Relaxed structures from a DFT study of these cases:
- an O vacancy near the interface of amorphous HfO2 on amorphous InGa3Zn2O8
- an O vacancy with added H near the interface of amorphous HfO2 on amorphous InGa3Zn2O8

They can include metastable forms and reference structures, such as a clean host or a free molecule. Learned potentials proposed many of the starting structures, and made any amorphous part.

A periodic cell (Ga30HHf40In10O159Zn20, charge +3), relaxed in r2SCAN:
260
Lattice="11 0 0 0 11 0 0 0 25.96" pbc="T T T"
O 6.267 8.417 0.001
Ga 0.853 4.814 0.227
O 0.625 1.324 0.396
Ga 1.803 9.355 0.57
O 4.521 5.716 0.741
O 4.286 10.985 0.661
O 0.474 8.098 0.867
O 3.437 8.452 0.921
Zn 4.786 1.878 1.008
O 10.273 5.814 0.954
In 9.738 2.438 1.102
O 7.71 9.97 1.293
Zn 7.294 0.852 1.702
O 1.835 5.526 1.681
O 7.179 5.857 1.703
Zn 7.084 7.974 1.768
In 9.802 9.807 1.813
O 1.063 10.382 1.951
Ga 1.417 1.307 2.135
O 6.238 2.619 2.143
Zn 5.725 4.569 2.103
Ga 4.503 9.774 2.099
O 3.17 2.034 2.179
Ga 0.516 6.788 2.286
O 9.021 7.786 2.32
O 0.607 3.065 2.356
O 9.338 0.856 2.457
Ga 8.891 5.618 2.53
In 3.469 6.77 2.481
O 8.909 3.73 2.559
Zn 2.647 3.846 2.713
O 5.239 8.081 2.849
O 5.779 0.059 2.969
O 1.718 7.868 3.172
O 4.248 4.909 3.389
O 3.36 10.17 3.498
Zn 7.569 2.86 3.629
O 10.585 5.82 3.567
Zn 4.073 1.015 3.701
Ga 1.515 9.677 3.731
Ga 0.166 4.089 3.866
O 10.311 9.652 3.982
O 1.169 0.783 4.055
O 8.163 6.075 4.277
In 10.082 0.806 4.484
In 9.06 7.967 4.474
Ga 6.754 10.665 4.456
O 1.894 4.283 4.575
Ga 5.459 7.9 4.701
O 7.105 8.905 4.703
O 8.019 1.005 4.912
O 3.472 6.915 4.878
O 10.25 2.976 5.012
O 6.625 3.562 5.109
O 3.687 2.01 5.241
Ga 3.463 5.067 5.165
Ga 7.199 5.215 5.527
O 1.625 9.37 5.602
O 5.876 6.453 5.718
O 5.871 0.282 5.957
In 1.899 1.298 5.975
Zn 5.067 2.919 6.143
Ga 2.766 8.068 6.096
O 4.577 8.73 6.337
O 9.729 7.941 6.45
O 10.808 0.358 6.553
Ga 7.44 1.171 6.73
Zn 10.998 9.363 6.653
Ga 10.44 3.436 6.77
O 4.07 4.537 6.849
Ga 4.739 10.428 7.086
O 1.045 2.682 7.299
O 7.912 5.247 7.258
O 10.516 5.182 7.272
O 3.041 0.094 7.379
Zn 5.667 7.286 7.399
O 9.07 2.368 7.535
O 6.289 2.354 7.577
Ga 9.106 6.65 7.589
O 2.048 7.475 7.694
O 8.289 10.825 7.775
Zn 0.966 5.918 8.138
Ga 9.903 0.707 8.167
O 7.398 7.693 8.252
In 7.665 3.655 8.623
O 5.742 10.446 8.624
Ga 4.256 4.708 8.745
O 0.403 9.84 8.675
Ga 7.429 9.484 8.82
Ga 2.201 10.375 8.845
Zn 1.891 2.642 8.932
O 4.563 6.7 8.883
Zn 5.467 1.566 9.197
O 3.819 2.926 9.212
O 10.194 6.944 9.186
Ga 2.859 7.436 9.421
O 2.392 5.509 9.53
O 6.024 4.668 9.629
O 3.433 9.217 9.577
O 1.975 0.797 9.965
O 9.945 1.103 10.014
Ga 10.706 8.668 9.961
O 7.168 2.119 10.087
O 8.937 9.401 10.103
In 6.328 6.695 10.185
O 8.888 4.238 10.314
O 6.399 8.881 10.482
Ga 9.542 5.924 10.628
O 1.333 7.798 10.626
Ga 4.84 9.944 10.644
O 1.225 3.213 10.67
O 4.853 0.76 10.832
Zn 0.497 0.299 11.03
Ga 8.336 1.071 11.015
In 3.301 2.024 11.245
O 8.159 6.909 11.233
Ga 1.876 4.907 11.25
Zn 7.25 3.578 11.511
Ga 7.927 8.876 11.615
In 10.394 3.057 11.666
O 10.94 5.303 11.682
O 3.443 4.036 11.838
O 0.01 9.515 11.845
O 5.068 6.663 11.883
O 7.715 10.822 12.207
O 8.558 2.351 12.401
O 4.475 9.412 12.368
Ga 1.091 8.04 12.506
Ga 4.74 5.044 12.56
O 10.951 1.156 12.683
O 2.073 6.276 12.824
O 2.749 0.963 12.958
O 6.254 4.114 13.017
Zn 5.609 8.075 13.156
O 7.485 8.437 13.322
Zn 10.222 10.443 13.329
O 0.862 3.561 13.391
O 10.557 7.366 13.555
Zn 3.389 10.226 13.605
Hf 0.344 5.473 13.79
Hf 7.235 0.585 14.125
Hf 1.351 1.757 14.117
O 2.082 8.572 14.06
H 8.617 5.181 14.302
O 9.5 4.8 14.44
O 4.27 5.199 14.427
Zn 8.928 7.929 14.442
O 5.596 1.925 14.699
Hf 3.174 6.902 14.734
O 8.869 10.447 14.698
O 4.898 7.895 14.969
O 0.527 10.826 15.018
Hf 5.705 3.92 15.071
O 8.305 1.874 15.316
O 6.047 10.498 15.29
O 1.519 5.724 15.388
O 2.804 2.319 15.506
O 3.235 10.476 15.532
O 0.046 2.25 15.703
O 7.356 4.776 15.735
Hf 9.865 0.635 16.059
Hf 4.474 0.938 16.141
Hf 9.107 3.576 16.14
O 7.988 7.78 16.106
Hf 1.524 9.426 16.168
Hf 6.158 8.739 16.461
O 2.68 7.62 16.646
O 10.897 7.876 16.642
O 5.303 3.844 17.047
O 10.913 4.273 17.006
Hf 1.734 2.971 17.141
Hf 0.91 6.242 17.309
O 5.49 7.067 17.548
O 10.197 10.264 17.473
O 5.85 1.12 17.587
O 9.448 1.83 17.741
Hf 6.835 5.499 17.843
Hf 9.117 8.37 17.779
O 3.389 1.819 17.887
O 8.447 4.165 17.882
O 4.944 9.589 17.937
O 7.508 9.63 17.854
O 2.078 10.092 17.875
O 2.225 4.731 18.069
O 0.893 1.823 18.527
Hf 3.715 7.991 18.502
O 8.235 6.745 18.681
Hf 5.207 2.758 18.835
Hf 10.161 3.652 19.024
O 10.812 5.697 19.003
O 1.683 7.416 18.993
Hf 10.066 0.428 19.184
Hf 6.408 10.887 19.212
Hf 2.663 0.442 19.353
O 6.113 4.632 19.464
O 10.164 8.33 19.538
O 3.862 6.381 19.721
O 6.892 2.001 19.76
O 4.6 0.876 19.959
Hf 1.825 5.539 20.073
O 3.225 9.386 20.077
O 8.397 10.744 20.058
O 0.725 10.766 20.15
O 9.862 2.045 20.421
O 0.789 3.824 20.402
O 8.935 4.482 20.365
O 4.145 3.41 20.466
Hf 9.479 6.471 20.536
Hf 0.942 8.748 20.574
O 6.138 9.728 20.905
O 2.346 1.538 21.124
Hf 7.565 3.211 21.258
Hf 4.773 5.273 21.273
O 0.449 6.736 21.31
O 8.049 7.665 21.309
Hf 0.533 2.163 21.583
O 2.697 5.573 21.847
Hf 8.105 9.608 21.799
Hf 4.37 9.02 21.902
O 10.31 9.397 21.93
O 6.677 4.885 22.003
O 5.291 7.158 22.023
Hf 4.185 1.99 22.056
O 2.282 8.423 22.156
O 6.211 2.117 22.473
O 4.234 10.941 22.523
O 9.161 5.772 22.551
O 8.705 2.777 22.874
O 4.274 3.95 22.944
Hf 7.236 6.688 22.998
O 0.497 3.413 23.122
Hf 1.637 6.756 23.164
O 0.44 0.885 23.25
O 7.144 8.73 23.444
O 8.695 10.723 23.455
Hf 9.69 4.31 23.83
Hf 10.676 10.103 23.767
O 3.173 1.693 24.01
O 0.354 8.18 24.013
O 4.258 8.897 24.02
Hf 7.093 2.202 24.402
O 0.294 5.757 24.523
O 5.787 5.96 24.47
O 3.095 6.346 24.464
Hf 3.929 10.836 24.577
O 6.077 0.306 24.673
Hf 1.28 2.152 24.697
Hf 4.145 4.473 24.846
O 8.401 6.72 24.796
O 8.028 3.963 24.976
O 1.916 10.289 24.963
Hf 7.501 9.95 25.138
O 5.432 2.988 25.412
Hf 10.175 7.327 25.427
Hf 4.633 7.447 25.396
O 10.664 3.472 25.512
O 2.325 3.796 25.495
O 9.608 9.417 25.493
Zn 7.219 5.48 25.811
O 8.211 1.307 25.859

A periodic cell (Ga30HHf40In10O159Zn20, net moment 1 μB), relaxed in r2SCAN:
260
Lattice="11 0 0 0 11 0 0 0 25.96" pbc="T T T"
Ga 0.872 4.831 0.205
O 0.644 1.325 0.371
Ga 1.823 9.345 0.552
O 4.285 10.982 0.643
O 4.53 5.724 0.715
O 0.564 8.023 0.795
O 10.278 5.816 0.946
O 3.466 8.451 0.9
Zn 4.778 1.879 0.995
In 9.739 2.437 1.091
O 7.696 9.965 1.307
Zn 7.29 0.855 1.715
O 1.842 5.5 1.679
O 7.183 5.86 1.702
Zn 7.085 7.968 1.788
In 9.787 9.816 1.829
O 1.036 10.354 1.925
Ga 1.405 1.288 2.131
O 6.236 2.612 2.125
Zn 5.73 4.564 2.109
Ga 4.503 9.771 2.09
O 3.16 2.02 2.168
Ga 0.515 6.768 2.269
O 9.045 7.784 2.312
O 0.59 3.036 2.366
O 9.336 0.861 2.46
O 8.889 3.717 2.543
Ga 8.896 5.601 2.529
In 3.472 6.762 2.467
Zn 2.645 3.831 2.707
O 5.234 8.074 2.85
O 5.763 0.053 2.971
O 1.712 7.857 3.147
O 4.246 4.902 3.374
O 3.337 10.161 3.468
Zn 7.569 2.835 3.636
O 10.59 5.795 3.556
Zn 4.049 1.001 3.708
Ga 1.498 9.661 3.734
Ga 0.168 4.066 3.88
O 10.309 9.642 3.979
O 1.171 0.758 4.051
O 8.165 6.058 4.273
In 10.079 0.796 4.507
In 9.06 7.953 4.486
Ga 6.74 10.653 4.462
O 1.901 4.263 4.558
Ga 5.444 7.89 4.712
O 7.1 8.888 4.677
O 8.003 0.996 4.916
O 3.455 6.896 4.875
O 10.229 2.97 5.021
O 6.59 3.566 5.077
O 3.68 1.989 5.25
Ga 3.465 5.049 5.169
Ga 7.202 5.196 5.535
O 1.612 9.32 5.596
O 5.878 6.438 5.714
O 5.859 0.239 5.971
In 1.896 1.276 6.011
Ga 2.746 8.021 6.13
Zn 5.059 2.91 6.157
O 4.562 8.694 6.344
O 9.716 7.918 6.46
O 10.807 0.342 6.556
Zn -0.001 9.333 6.677
Ga 7.436 1.124 6.754
Ga 10.426 3.411 6.794
O 4.068 4.529 6.852
Ga 4.72 10.388 7.108
O 1.052 2.695 7.306
O 7.902 5.207 7.269
O 10.502 5.165 7.277
O 3.018 0.046 7.397
Zn 5.636 7.227 7.416
O 6.289 2.333 7.571
O 9.072 2.326 7.563
Ga 9.097 6.624 7.613
O 2.018 7.434 7.718
O 8.289 10.767 7.775
Ga 9.905 0.639 8.205
Zn 0.92 5.875 8.241
O 7.378 7.654 8.25
O 5.742 10.421 8.628
In 7.676 3.619 8.657
O 0.364 9.831 8.67
Ga 4.198 4.664 8.779
Ga 7.417 9.437 8.844
O 4.527 6.648 8.897
Ga 2.169 10.354 8.885
Zn 1.736 2.659 9.025
Zn 5.433 1.539 9.175
O 3.742 2.877 9.178
O 10.178 6.909 9.215
Ga 2.827 7.397 9.458
O 6.001 4.615 9.634
O 2.336 5.476 9.606
O 3.427 9.186 9.566
O 1.925 0.781 9.988
O 9.884 1.024 10.047
Ga 10.69 8.68 10
O 7.154 2.059 10.069
O 8.92 9.351 10.131
In 6.308 6.651 10.198
O 8.848 4.178 10.456
O 6.383 8.843 10.491
O 1.309 7.845 10.634
Ga 9.527 5.893 10.677
Ga 4.826 9.91 10.654
O 4.834 0.731 10.815
O 1.073 3.163 10.761
Ga 8.279 0.961 11.01
Zn 0.449 0.436 11.131
In 3.286 2.003 11.218
O 8.132 6.884 11.23
Ga 1.802 4.819 11.374
Zn 7.148 3.493 11.492
O 3.48 4.032 11.736
O 10.948 5.364 11.722
Ga 7.907 8.838 11.665
O 5.03 6.687 11.871
O 0.048 9.594 11.906
In 10.212 3.17 12.004
O 7.657 10.714 12.21
O 4.421 9.381 12.364
O 8.296 2.14 12.511
Ga 4.692 5.069 12.54
Ga 1.105 8.059 12.524
O 10.909 1.299 12.806
O 2.744 0.952 12.94
O 2.077 6.343 12.863
O 6.221 4.153 12.962
Zn 5.599 8.085 13.16
O 1.231 3.718 13.349
O 7.486 8.336 13.366
O 10.555 7.404 13.544
Zn 10.336 10.449 13.464
Zn 3.406 10.244 13.633
O 9.682 4.258 13.878
Hf 0.253 5.513 13.882
Hf 7.364 0.79 14.062
Hf 1.465 1.927 14.1
O 2.068 8.626 14.105
O 4.307 5.242 14.415
Zn 8.864 7.626 14.442
O 5.682 2.03 14.686
Hf 3.167 6.92 14.719
O 8.892 10.659 14.728
Hf 5.812 4.031 15.018
O 4.895 7.954 14.975
O 0.543 10.864 15.073
O 6.097 10.611 15.263
O 8.399 2.105 15.353
O 1.613 5.691 15.397
O 2.917 2.38 15.515
O 3.293 10.549 15.547
O 7.428 5.011 15.594
H 10.137 5.853 15.628
O 0.201 2.305 15.705
Hf 9.211 3.932 15.841
Hf 9.905 0.814 16.108
Hf 4.58 0.99 16.102
O 7.993 7.849 16.126
Hf 1.55 9.47 16.158
Hf 6.18 8.845 16.408
O 2.691 7.645 16.628
O 10.975 8.026 16.674
O 5.447 3.926 17.008
Hf 1.807 2.998 17.148
O 0.004 4.198 17.071
Hf 0.84 6.245 17.204
O 5.511 7.157 17.529
O 10.181 10.352 17.487
O 5.93 1.182 17.593
O 8.502 4.281 17.719
Hf 9.151 8.466 17.747
Hf 6.885 5.593 17.785
O 9.506 1.832 17.868
O 3.49 1.889 17.893
O 4.973 9.669 17.926
O 7.522 9.694 17.859
O 2.158 10.075 17.898
O 2.257 4.803 18.05
Hf 3.724 8.053 18.444
O 1.019 1.758 18.509
O 8.263 6.833 18.673
Hf 5.285 2.83 18.79
Hf 10.088 3.648 18.924
O 10.79 5.75 18.942
O 1.681 7.462 18.971
Hf 10.097 0.412 19.237
Hf 6.425 10.927 19.207
Hf 2.69 0.492 19.315
O 6.111 4.742 19.407
O 10.175 8.417 19.533
O 3.871 6.449 19.698
O 6.931 2.068 19.769
O 4.638 0.911 19.971
Hf 1.818 5.585 19.986
O 3.265 9.396 20.084
O 8.39 10.783 20.092
O 0.793 10.78 20.171
O 0.766 3.867 20.32
O 8.88 4.511 20.27
O 4.208 3.435 20.432
O 9.879 2.068 20.452
Hf 9.488 6.492 20.46
Hf 0.992 8.763 20.524
O 6.16 9.744 20.924
O 2.372 1.604 21.109
Hf 4.779 5.307 21.2
Hf 7.621 3.232 21.273
O 0.448 6.774 21.274
O 8.073 7.683 21.3
Hf 0.562 2.26 21.554
O 2.693 5.577 21.783
Hf 8.128 9.622 21.803
Hf 4.388 9.033 21.869
O 10.305 9.458 21.92
Hf 4.217 2.002 22.007
O 6.674 4.889 21.974
O 5.323 7.172 22.014
O 2.299 8.431 22.153
O 6.239 2.119 22.476
O 9.172 5.725 22.459
O 4.23 10.952 22.505
O 8.713 2.814 22.922
O 4.276 3.961 22.906
Hf 7.264 6.673 22.949
O 0.482 3.47 23.121
Hf 1.646 6.756 23.108
O 0.448 0.92 23.227
O 7.234 8.697 23.481
O 8.699 10.751 23.474
Hf 10.686 10.133 23.747
Hf 9.658 4.382 23.878
O 3.173 1.703 23.998
O 0.326 8.182 23.959
O 4.299 8.912 24.007
Hf 7.108 2.185 24.397
O 3.122 6.358 24.41
O 0.325 5.775 24.516
O 5.815 5.953 24.452
Hf 3.926 10.848 24.552
O 6.075 0.294 24.658
Hf 1.279 2.178 24.669
O 8.495 6.53 24.722
Hf 4.16 4.474 24.802
O 1.922 10.269 24.936
O 8.033 3.911 25.054
Hf 7.512 9.961 25.149
O 5.43 2.979 25.386
Hf 10.195 7.343 25.406
Hf 4.657 7.447 25.366
O 10.678 3.484 25.516
O 2.34 3.815 25.466
O 9.615 9.4 25.5
Zn 7.205 5.463 25.813
O 8.215 1.256 25.856
O 6.318 8.376 25.947

A periodic cell (Ga30HHf40In10O159Zn20, charge +3), relaxed in r2SCAN:
260
Lattice="11 0 0 0 11 0 0 0 25.96" pbc="T T T"
Ga 0.908 4.823 0.231
O 0.663 1.312 0.358
Ga 1.853 9.338 0.558
O 4.312 10.982 0.649
O 4.56 5.723 0.731
O 0.629 7.989 0.796
O 3.501 8.456 0.912
Zn 4.795 1.878 1.007
O 10.31 5.807 0.957
In 9.75 2.443 1.088
O 7.72 9.959 1.328
Zn 7.305 0.852 1.733
O 1.874 5.494 1.707
O 7.212 5.87 1.717
Zn 7.118 7.969 1.793
In 9.807 9.827 1.841
O 1.045 10.349 1.924
Ga 1.419 1.292 2.117
O 6.248 2.616 2.145
Zn 5.751 4.573 2.109
Ga 4.526 9.775 2.099
O 3.175 2.019 2.174
Ga 0.54 6.766 2.288
O 9.088 7.784 2.32
O 0.606 3.037 2.355
O 9.348 0.871 2.465
O 8.908 3.719 2.55
Ga 8.922 5.601 2.542
In 3.492 6.769 2.472
Zn 2.677 3.829 2.717
O 5.257 8.079 2.858
O 5.786 0.056 2.986
O 1.727 7.864 3.171
O 4.273 4.909 3.389
O 3.355 10.169 3.473
Zn 7.579 2.859 3.641
O 10.609 5.793 3.569
Zn 4.073 1.007 3.703
Ga 1.514 9.674 3.726
Ga 0.19 4.063 3.871
O 1.171 0.766 4.042
O 10.31 9.658 3.999
O 8.185 6.062 4.293
In 10.082 0.811 4.499
In 9.073 7.959 4.482
Ga 6.755 10.657 4.479
O 1.919 4.257 4.569
Ga 5.467 7.896 4.711
O 7.116 8.894 4.697
O 8.016 0.997 4.934
O 3.477 6.91 4.876
O 10.24 2.974 5.013
O 6.631 3.558 5.119
O 3.698 1.989 5.249
Ga 3.478 5.063 5.164
Ga 7.209 5.207 5.545
O 1.621 9.367 5.596
O 5.885 6.447 5.722
O 5.874 0.253 5.987
In 1.902 1.286 5.973
Ga 2.76 8.063 6.091
Zn 5.071 2.912 6.153
O 4.572 8.72 6.346
O 9.721 7.93 6.461
O 10.8 0.359 6.559
Zn 10.99 9.359 6.65
Ga 7.436 1.154 6.758
Ga 10.421 3.423 6.778
O 4.078 4.535 6.85
Ga 4.727 10.412 7.115
O 1.052 2.698 7.264
O 7.878 5.237 7.298
O 10.477 5.169 7.286
O 3.022 0.074 7.384
Zn 5.646 7.261 7.41
O 6.276 2.34 7.595
O 9.062 2.354 7.562
Ga 9.068 6.656 7.608
O 2.019 7.481 7.681
O 8.275 10.804 7.804
Zn 0.926 5.927 8.133
Ga 9.897 0.672 8.195
O 7.368 7.693 8.261
In 7.645 3.631 8.662
O 0.343 9.859 8.676
O 5.722 10.446 8.661
Ga 4.221 4.697 8.753
Ga 2.159 10.369 8.849
Zn 1.838 2.65 8.926
O 4.531 6.684 8.891
Ga 7.397 9.47 8.859
Zn 5.416 1.563 9.216
O 3.777 2.919 9.21
O 10.145 6.943 9.2
Ga 2.821 7.436 9.412
O 2.347 5.512 9.516
O 3.408 9.217 9.57
O 5.988 4.641 9.659
O 1.926 0.804 9.944
O 9.886 1.1 10.044
Ga 10.66 8.684 9.982
O 7.126 2.09 10.107
O 8.884 9.387 10.147
In 6.277 6.672 10.209
O 8.822 4.193 10.423
O 6.341 8.846 10.521
O 1.133 3.219 10.636
Ga 9.492 5.911 10.637
O 1.301 7.828 10.594
Ga 4.799 9.943 10.669
O 4.783 0.763 10.857
Ga 8.27 0.994 11.018
Zn 0.487 0.331 11.067
In 3.222 2.036 11.245
Ga 1.787 4.911 11.229
O 8.106 6.885 11.235
Zn 7.125 3.506 11.563
In 10.301 3.019 11.676
O 10.908 5.337 11.655
Ga 7.876 8.839 11.673
O 3.35 4.05 11.819
O 0 9.558 11.839
O 5.06 6.631 11.931
O 7.586 10.755 12.182
O 4.387 9.417 12.394
O 8.377 2.225 12.502
Ga 1.084 8.072 12.481
Ga 4.639 5.03 12.588
O 10.858 1.178 12.675
O 2.059 6.338 12.804
O 2.6 1.03 12.952
O 6.065 3.96 13.076
Zn 5.568 8.106 13.151
O 0.708 3.585 13.334
O 10.552 7.424 13.442
O 7.477 8.317 13.383
Zn 10.203 10.438 13.368
Zn 3.289 10.32 13.578
Hf 0.253 5.506 13.769
Hf 7.201 0.75 14.033
O 2.012 8.643 14.076
Hf 1.236 1.823 14.183
O 4.118 5.166 14.438
Zn 8.893 7.527 14.405
O 8.756 10.611 14.633
O 9.498 5.202 14.661
Hf 3.09 6.942 14.692
O 5.384 1.784 14.788
H 7.411 5.469 14.859
O 4.884 7.842 14.964
Hf 5.392 3.765 15.097
O 0.402 10.911 15.081
O 6.116 10.437 15.235
O 1.46 5.787 15.346
O 8.076 2.023 15.378
O 10.64 2.3 15.438
O 2.526 2.678 15.498
O 3.062 10.628 15.493
O 7.089 4.893 15.563
Hf 9.167 3.713 15.918
Hf 9.669 0.705 16.078
O 8.013 7.667 16.138
Hf 1.432 9.491 16.177
Hf 4.681 0.516 16.32
Hf 6.216 8.671 16.354
O 2.628 7.659 16.609
O 10.88 7.907 16.647
O 0.055 4.143 17.032
O 5.388 3.893 17.086
Hf 1.92 3.061 17.31
Hf 0.916 6.266 17.263
O 4.831 9.725 17.548
O 10.193 10.286 17.463
O 5.492 7.164 17.598
O 6.066 1.133 17.666
O 8.485 4.31 17.658
O 9.462 1.837 17.826
Hf 9.128 8.392 17.793
O 3.542 1.783 17.853
Hf 6.831 5.584 17.862
O 7.476 9.605 17.869
O 2.141 10.011 17.908
O 2.349 4.889 18.059
Hf 3.679 8.087 18.437
O 1.007 1.674 18.465
O 8.219 6.795 18.735
Hf 5.325 2.761 18.842
Hf 10.118 3.641 18.925
O 10.8 5.73 18.929
O 1.686 7.47 18.987
Hf 10.219 0.44 19.177
Hf 2.747 0.43 19.347
Hf 6.599 10.978 19.304
O 6.124 4.711 19.454
O 10.171 8.359 19.548
O 3.869 6.476 19.733
O 7.008 2.058 19.827
O 4.716 0.895 19.964
Hf 1.848 5.606 20.039
O 3.422 9.426 20.032
O 8.522 10.77 20.09
O 0.848 3.826 20.225
O 8.891 4.479 20.234
O 0.847 10.742 20.175
O 9.957 2.063 20.427
O 4.227 3.413 20.443
Hf 9.495 6.449 20.486
Hf 0.937 8.746 20.586
O 6.254 9.76 20.948
O 2.417 1.579 21.083
Hf 4.795 5.303 21.229
Hf 7.656 3.245 21.34
O 0.463 6.731 21.297
O 8.132 7.674 21.337
Hf 0.613 2.257 21.56
O 2.715 5.548 21.819
Hf 8.211 9.611 21.838
Hf 4.45 9.024 21.877
O 10.383 9.427 21.95
Hf 4.248 2 22.043
O 6.69 4.889 21.999
O 5.369 7.166 22.024
O 2.353 8.404 22.097
O 9.18 5.664 22.441
O 6.266 2.121 22.499
O 4.269 10.943 22.506
O 4.31 3.961 22.923
O 8.746 2.802 22.959
Hf 7.297 6.667 22.973
O 0.515 3.478 23.106
Hf 1.692 6.752 23.144
O 0.503 0.918 23.214
O 7.296 8.695 23.498
O 8.779 10.735 23.496
Hf 10.765 10.134 23.795
Hf 9.684 4.388 23.916
O 3.206 1.696 23.995
O 0.386 8.178 23.979
O 4.33 8.902 24.007
Hf 7.129 2.179 24.43
O 3.165 6.358 24.428
O 0.364 5.768 24.527
O 5.856 5.952 24.473
Hf 3.963 10.838 24.557
O 6.108 0.282 24.661
Hf 1.31 2.186 24.672
O 8.56 6.481 24.713
Hf 4.195 4.476 24.826
O 1.942 10.26 24.936
O 8.074 3.886 25.106
Hf 7.56 9.968 25.168
O 5.454 2.973 25.407
Hf 10.241 7.336 25.426
Hf 4.702 7.45 25.385
O 10.72 3.478 25.522
O 2.375 3.811 25.481
O 9.671 9.395 25.533
Zn 7.248 5.456 25.832
O 8.235 1.23 25.872
O 6.364 8.376 25.948
